Relaxed structures from a DFT study of these cases:
- cleavage on the (110) plane of NiSi2 (Fm-3m); fluorite-type structure
- the (110) surface of NiSi2 (Fm-3m); fluorite-type structure, cut between atomic planes 1.90 Å apart, with Ni and Si outermost on both sides

They can include metastable forms, forms that only their symmetry keeps from distorting, and reference structures, such as a clean host or a free molecule. Many lattices were held, and may come from another functional. Learned potentials proposed many of the starting structures, and made any amorphous part.

The crystal (NiSi2), relaxed in r2SCAN with the lattice free:
{"group": "Fm-3m", "cell": {"a": 5.384}, "sites": [["Ni", "4a", 0, 0, 0], ["Si", "8c", 0.25, 0.25, 0.25]]}

A slab (9 Ni and 18 Si atoms), relaxed in r2SCAN with the first 9 atoms held:
27
Lattice="3.8068 0 0 0 5.3837 0 0 0 27.7" pbc="T T F"
Si 0 1.346 11.961
Ni 1.903 2.692 11.961
Si 0 4.038 11.961
Ni 0 0 13.865
Si 1.903 1.346 13.865
Si 1.903 4.038 13.865
Si 0 1.346 15.768
Ni 1.903 2.692 15.768
Si 0 4.038 15.768
Si 1.879 1.456 6.239
Si 1.88 3.977 6.242
Ni 3.781 0.029 6.312
Si 3.787 1.37 8.112
Si 3.787 4.055 8.106
Ni 1.882 2.713 8.268
Ni 3.794 0.011 10.051
Si 1.891 1.345 10.076
Si 1.891 4.061 10.083
Si 1.915 1.322 17.646
Si 1.915 4.039 17.654
Ni 0.013 5.372 17.678
Ni 1.924 2.671 19.461
Si 0.02 1.329 19.623
Si 0.019 4.014 19.617
Ni 0.025 5.355 21.417
Si 1.927 1.406 21.487
Si 1.927 3.927 21.49

The crystal (NiSi2), relaxed in PBEsol with the lattice free:
{"group": "Fm-3m", "cell": {"a": 5.393}, "sites": [["Ni", "4a", 0, 0, 0], ["Si", "8c", 0.25, 0.25, 0.25]]}

The crystal (NiSi2), relaxed in RPBE with the lattice free:
{"group": "Fm-3m", "cell": {"a": 5.475}, "sites": [["Ni", "4a", 0, 0, 0], ["Si", "8c", 0.25, 0.25, 0.25]]}
